Relaxed structures from a DFT study of N on S's site in free-standing monolayer PdS2 (pentagonal)

They can include metastable forms and reference structures, such as a clean host or a free molecule. Learned potentials proposed many of the starting structures, and made any amorphous part.

A slab (NPd24S47, net moment 1 μB), relaxed in rev-vdW-DF2:
72
Lattice="16.3053 11.1023 0 -16.3053 11.1023 0 0 0 17" pbc="T T F"
S -13.599 9.555 7.708
S 13.534 9.566 7.831
S 4.294 17.877 7.824
S -2.713 3.977 7.922
S -6.568 6.779 7.901
S -1.126 6.779 7.938
S 9.721 6.79 7.942
S -8.169 9.563 7.883
S -2.726 9.568 7.923
S -12.075 12.338 7.92
S -6.587 12.343 7.922
S 9.728 12.334 7.917
S -8.181 15.112 7.941
S -2.726 15.141 7.934
S 2.693 15.125 7.932
S 8.146 15.107 7.911
S -1.058 1.136 8.019
S 2.681 4 7.977
S 4.278 6.781 7.987
S 2.692 9.561 7.988
S 8.127 9.557 7.95
S 4.286 12.334 7.952
S -1.134 12.362 7.959
S -1.136 17.969 7.956
N -16.266 11.087 8.435
Pd -14.273 11.697 8.357
Pd -0.565 20.179 8.393
Pd -8.731 6.17 8.539
Pd -11.459 8.944 8.457
Pd -8.752 11.716 8.55
Pd 2.135 17.311 8.526
Pd -0.551 3.334 8.585
Pd 4.833 3.381 8.604
Pd -3.287 6.154 8.56
Pd 2.123 6.154 8.644
Pd 7.567 6.165 8.609
Pd -6.015 8.942 8.554
Pd -0.582 8.946 8.609
Pd 4.851 8.944 8.631
Pd 10.292 8.951 8.589
Pd -3.297 11.731 8.579
Pd 2.131 11.73 8.624
Pd 7.573 11.723 8.592
Pd 13.051 11.691 8.573
Pd -6.018 14.501 8.582
Pd -0.576 14.533 8.601
Pd 4.854 14.503 8.571
Pd 10.302 14.487 8.572
Pd -3.289 17.304 8.591
S 1.571 19.52 9.068
S 1.568 2.69 9.23
S -3.836 2.761 9.237
S -5.445 5.547 9.216
S -9.316 8.33 9.171
S -3.86 8.318 9.209
S -10.921 11.079 9.176
S -5.456 11.101 9.219
S 10.864 11.111 9.22
S -9.309 13.861 9.235
S -3.858 13.893 9.229
S 7.013 13.889 9.227
S -5.445 16.661 9.236
S -0.001 16.713 9.24
S 5.408 16.676 9.177
S -3.839 19.462 9.215
S -0.037 5.522 9.258
S 5.415 5.536 9.273
S 1.563 8.322 9.292
S 7.012 8.326 9.27
S -0.027 11.114 9.272
S 5.419 11.11 9.264
S 1.577 13.905 9.261

A slab (NPd24S47, charge -1), relaxed in rev-vdW-DF2:
72
Lattice="16.3053 11.1023 0 -16.3053 11.1023 0 0 0 17" pbc="T T F"
S -13.604 9.554 7.691
S -1.013 1.109 7.838
S 13.566 9.589 7.79
S 4.283 17.885 7.804
S -2.715 3.983 7.866
S -6.569 6.782 7.87
S -1.107 6.782 7.94
S 9.718 6.789 7.938
S -8.171 9.563 7.863
S -2.723 9.569 7.907
S -12.091 12.348 7.917
S -6.587 12.348 7.906
S 9.728 12.32 7.905
S -1.129 12.361 7.945
S -8.183 15.115 7.947
S -2.72 15.144 7.909
S 2.689 15.123 7.913
S 8.137 15.106 7.872
S -1.133 17.971 7.912
S 2.66 3.989 8.028
S 4.276 6.777 8.009
S 2.689 9.556 8.006
S 8.131 9.556 7.956
S 4.283 12.328 7.952
Pd -11.461 8.949 8.439
Pd -14.289 11.684 8.36
Pd -0.561 20.179 8.373
Pd -8.733 6.17 8.507
Pd -3.277 6.158 8.526
Pd -6.015 8.944 8.528
N -16.289 11.096 8.52
Pd -8.751 11.714 8.534
Pd 13.075 11.71 8.523
Pd 10.3 14.477 8.527
Pd 2.128 17.31 8.507
Pd -0.568 3.317 8.559
Pd 4.825 3.377 8.621
Pd 7.567 6.164 8.618
Pd 4.847 8.941 8.647
Pd -0.583 8.951 8.607
Pd 10.298 8.953 8.583
Pd -3.294 11.731 8.558
Pd 2.13 11.73 8.629
Pd 7.572 11.723 8.586
Pd -6.013 14.503 8.57
Pd -0.574 14.533 8.582
Pd 4.85 14.501 8.551
Pd -3.284 17.308 8.555
Pd 2.118 6.153 8.678
S 5.406 16.676 9.144
S 1.568 19.518 9.052
S 1.523 2.647 9.244
S -3.825 2.773 9.177
S -5.434 5.537 9.163
S -9.313 8.328 9.151
S -3.861 8.317 9.185
S -10.921 11.082 9.157
S -5.453 11.101 9.193
S 10.884 11.108 9.2
S -9.313 13.854 9.231
S -3.852 13.894 9.205
S 1.576 13.908 9.248
S 7.012 13.895 9.199
S -5.436 16.663 9.221
S -0.013 16.716 9.214
S -3.815 19.475 9.173
S -0.043 5.514 9.267
S 5.416 5.535 9.294
S 1.554 8.32 9.309
S 7.012 8.325 9.276
S -0.03 11.119 9.272
S 5.419 11.111 9.271
